Relaxed crystal structures

Tl2PdCl6 (Fm-3m), relaxed in PBE:
{"group": "Fm-3m", "cell": {"a": 10.044}, "sites": [["Tl", "8c", 0.25, 0.25, 0.25], ["Pd", "4a", 0, 0, 0], ["Cl", "24e", 0.2333, 0, 0]]}

TlIn3Cl4 (Pm-3m), relaxed in PBE:
{"group": "Pm-3m", "cell": {"a": 6.484}, "sites": [["Tl", "1a", 0, 0, 0], ["In", "3c", 0, 0.5, 0.5], ["Cl", "1b", 0.5, 0.5, 0.5], ["Cl", "3d", 0.5, 0, 0]]}
